Relaxed structures: P4/nmm SrHCl(001) on I4/mmm Ca4Sb2O(001)

5 cells of SrHCl(001) on 4 of Ca4Sb2O(001), with [2-10] along [010]; the film is strained by +2.5% and +2.5% in the plane and −2.5% along its normal. The learned potential PET-MAD placed the film on the substrate, for up to three pairs of terminations. DFT then relaxed up to 6 Å on each side of the interface, with the rest of the substrate held and the rest of the film rigid, and the same atoms of each slab alone.

The interface (48 Ca, 30 Cl, 30 H, 12 O, 24 Sb and 30 Sr atoms), relaxed in r2SCAN+rVV10:
174
Lattice="9.358 0 0 0 9.358 0 0 0 56" pbc="T T F"
Ca 0 0 6.715
Ca 4.679 0 6.715
Ca 0 4.679 6.715
Ca 4.679 4.679 6.715
Sb 2.336 2.341 6.952
Sb 7.015 2.341 6.952
Sb 2.336 7.02 6.952
Sb 7.015 7.02 6.952
Ca 0.001 2.338 9.242
Ca 4.68 2.338 9.242
O 0 4.677 9.184
Ca 2.338 4.676 9.241
O 4.679 4.677 9.184
Ca 7.017 4.676 9.241
Ca 0.001 7.017 9.242
Ca 4.68 7.017 9.242
O 0 9.356 9.184
Ca 2.338 9.355 9.241
O 4.679 9.356 9.184
Ca 7.017 9.355 9.241
Sb 2.339 2.339 11.509
Sb 7.019 2.339 11.509
Sb 2.339 7.019 11.509
Sb 7.019 7.019 11.509
Ca 0 0 11.931
Ca 4.679 0 11.931
Ca 0 4.679 11.931
Ca 4.679 4.679 11.931
Ca 2.339 2.339 14.685
Ca 7.019 2.339 14.685
Ca 2.339 7.019 14.685
Ca 7.019 7.019 14.685
Sb 0 0 15.107
Sb 4.679 0 15.107
Sb 0 4.679 15.107
Sb 4.679 4.679 15.107
Ca 2.339 0 17.371
Ca 7.019 0 17.371
Ca 0 2.339 17.371
O 2.339 2.339 17.371
Ca 4.679 2.339 17.371
O 7.019 2.339 17.371
Ca 2.339 4.679 17.371
Ca 7.019 4.679 17.371
Ca 0 7.019 17.371
O 2.339 7.019 17.371
Ca 4.679 7.019 17.371
O 7.019 7.019 17.371
Sb 0 0 19.635
Sb 4.679 0 19.635
Sb 0 4.679 19.635
Sb 4.679 4.679 19.635
Ca 2.339 2.339 20.057
Ca 7.019 2.339 20.057
Ca 2.339 7.019 20.057
Ca 7.019 7.019 20.057
Ca 0 0 22.811
Ca 4.679 0 22.811
Ca 0 4.679 22.811
Ca 4.679 4.679 22.811
Sb 2.339 2.339 23.233
Sb 7.019 2.339 23.233
Sb 2.339 7.019 23.233
Sb 7.019 7.019 23.233
Ca 2.333 0.003 25.512
Ca 7.013 0.002 25.509
Ca 4.682 2.346 25.509
Ca 9.356 2.334 25.509
Ca 2.346 4.677 25.512
Ca 7.025 4.677 25.509
Ca 4.681 7.025 25.512
Ca 9.357 7.013 25.511
O 4.669 0.001 25.557
O 0.011 4.679 25.555
O 4.679 4.689 25.557
O 0 9.348 25.555
Sb 7.019 2.339 27.744
Sb 2.339 2.341 27.798
Sb 2.339 7.021 27.835
Sb 7.02 7.018 27.797
Ca 4.62 0.043 28.075
Ca 0.059 4.639 28.074
Ca 4.72 4.739 28.074
Ca 9.316 9.3 28.075
Cl 3.681 0.354 30.816
Cl 0.99 4.356 30.819
Cl 5.01 5.689 30.814
Cl 9.011 8.38 30.819
Cl 7.008 2.361 31.358
Sr 2.334 7.037 31.685
Sr 0.437 1.536 32.041
Sr 4.223 3.184 32.045
Sr 7.835 5.147 32.04
Sr 6.187 8.934 32.048
H 2.33 2.358 33.298
H 3.196 5.14 33.261
H 0.433 6.174 33.26
H 7.011 7.039 33.298
H 4.231 7.902 33.262
H 1.468 8.938 33.26
H 8.013 0.466 33.425
H 5.114 1.358 33.426
H 8.905 3.363 33.424
H 6.009 4.256 33.424
Sr 3.271 0.439 34.701
Sr 7.011 2.361 34.696
Sr 1.391 4.28 34.7
Sr 5.09 6.098 34.701
Sr 8.932 7.979 34.7
Cl 0.46 1.424 35.701
Cl 4.203 3.295 35.701
Cl 7.946 5.167 35.701
Cl 2.331 7.039 35.701
Cl 6.075 8.91 35.701
Cl 3.267 0.488 37.735
Cl 7.01 2.36 37.735
Cl 1.396 4.232 37.735
Cl 5.139 6.103 37.735
Cl 8.882 7.975 37.735
Sr 0.459 1.424 38.734
Sr 4.202 3.295 38.734
Sr 7.945 5.167 38.734
Sr 2.33 7.039 38.734
Sr 6.074 8.91 38.734
H 7.944 0.489 40.102
H 5.138 1.424 40.1
H 2.329 2.361 40.102
H 8.881 3.296 40.1
H 6.072 4.232 40.102
H 3.266 5.167 40.1
H 0.458 6.104 40.102
H 7.009 7.039 40.1
H 4.201 7.976 40.102
H 1.395 8.91 40.1
Sr 3.266 0.489 41.467
Sr 7.009 2.361 41.467
Sr 1.394 4.233 41.467
Sr 5.137 6.104 41.467
Sr 8.881 7.976 41.467
Cl 0.46 1.424 42.467
Cl 4.203 3.295 42.467
Cl 7.946 5.167 42.467
Cl 2.331 7.039 42.467
Cl 6.075 8.91 42.467
Cl 3.267 0.488 44.5
Cl 7.01 2.36 44.5
Cl 1.396 4.232 44.5
Cl 5.139 6.103 44.5
Cl 8.882 7.975 44.5
Sr 0.455 1.426 45.514
Sr 4.198 3.298 45.514
Sr 7.942 5.17 45.514
Sr 2.327 7.041 45.514
Sr 6.07 8.913 45.514
H 7.943 0.492 46.861
H 5.134 1.427 46.861
H 2.328 2.364 46.861
H 8.877 3.298 46.861
H 6.071 4.235 46.861
H 3.262 5.17 46.861
H 0.456 6.107 46.861
H 7.005 7.041 46.861
H 4.2 7.978 46.861
H 1.391 8.913 46.861
Sr 3.268 0.494 48.219
Sr 7.011 2.366 48.219
Sr 1.396 4.237 48.219
Sr 5.139 6.109 48.219
Sr 8.882 7.981 48.219
Cl 0.462 1.43 49.287
Cl 4.205 3.302 49.287
Cl 7.949 5.173 49.287
Cl 2.334 7.045 49.287
Cl 6.077 8.916 49.287

The strained slab of P4/nmm SrHCl(001) alone (30 Cl, 30 H and 30 Sr atoms), relaxed in r2SCAN+rVV10:
90
Lattice="9.358 0 0 0 9.358 0 0 0 32" pbc="T T F"
Cl 3.277 0.487 6.815
Cl 7.021 2.362 6.814
Cl 1.399 4.234 6.811
Cl 5.142 6.102 6.814
Cl 8.885 7.982 6.817
Sr 0.459 1.429 7.885
Sr 4.207 3.301 7.881
Sr 7.951 5.173 7.884
Sr 2.335 7.043 7.884
Sr 6.075 8.92 7.887
H 7.942 0.493 9.241
H 5.139 1.429 9.242
H 2.33 2.361 9.24
H 8.884 3.3 9.239
H 6.073 4.231 9.241
H 3.266 5.17 9.239
H 0.46 6.104 9.241
H 7.011 7.042 9.239
H 4.201 7.975 9.24
H 1.395 8.912 9.241
Sr 3.266 0.488 10.591
Sr 7.011 2.365 10.592
Sr 1.399 4.234 10.59
Sr 5.14 6.104 10.589
Sr 8.884 7.975 10.59
Cl 0.459 1.422 11.604
Cl 4.202 3.294 11.604
Cl 7.945 5.166 11.604
Cl 2.33 7.037 11.604
Cl 6.074 8.909 11.604
Cl 3.266 0.487 13.637
Cl 7.01 2.358 13.637
Cl 1.395 4.23 13.637
Cl 5.138 6.102 13.637
Cl 8.881 7.973 13.637
Sr 0.458 1.422 14.637
Sr 4.201 3.294 14.637
Sr 7.944 5.166 14.637
Sr 2.329 7.037 14.637
Sr 6.073 8.909 14.637
H 7.943 0.488 16.004
H 5.137 1.423 16.003
H 2.328 2.359 16.004
H 8.88 3.294 16.003
H 6.071 4.231 16.004
H 3.265 5.166 16.003
H 0.457 6.103 16.004
H 7.008 7.037 16.003
H 4.2 7.974 16.004
H 1.394 8.909 16.003
Sr 3.265 0.488 17.37
Sr 7.008 2.36 17.37
Sr 1.393 4.231 17.37
Sr 5.137 6.103 17.37
Sr 8.88 7.974 17.37
Cl 0.459 1.422 18.369
Cl 4.202 3.294 18.369
Cl 7.945 5.166 18.369
Cl 2.33 7.037 18.369
Cl 6.074 8.909 18.369
Cl 3.266 0.487 20.403
Cl 7.01 2.358 20.403
Cl 1.395 4.23 20.403
Cl 5.138 6.102 20.403
Cl 8.881 7.973 20.403
Sr 0.454 1.425 21.416
Sr 4.197 3.296 21.416
Sr 7.941 5.168 21.416
Sr 2.326 7.04 21.416
Sr 6.069 8.911 21.416
H 7.942 0.49 22.764
H 5.133 1.425 22.764
H 2.327 2.362 22.764
H 8.876 3.297 22.764
H 6.07 4.234 22.764
H 3.261 5.168 22.764
H 0.456 6.105 22.764
H 7.005 7.04 22.764
H 4.199 7.977 22.764
H 1.39 8.911 22.764
Sr 3.267 0.493 24.121
Sr 7.01 2.364 24.121
Sr 1.395 4.236 24.121
Sr 5.138 6.107 24.121
Sr 8.881 7.979 24.121
Cl 0.461 1.429 25.189
Cl 4.205 3.3 25.189
Cl 7.948 5.172 25.189
Cl 2.333 7.043 25.189
Cl 6.076 8.915 25.189
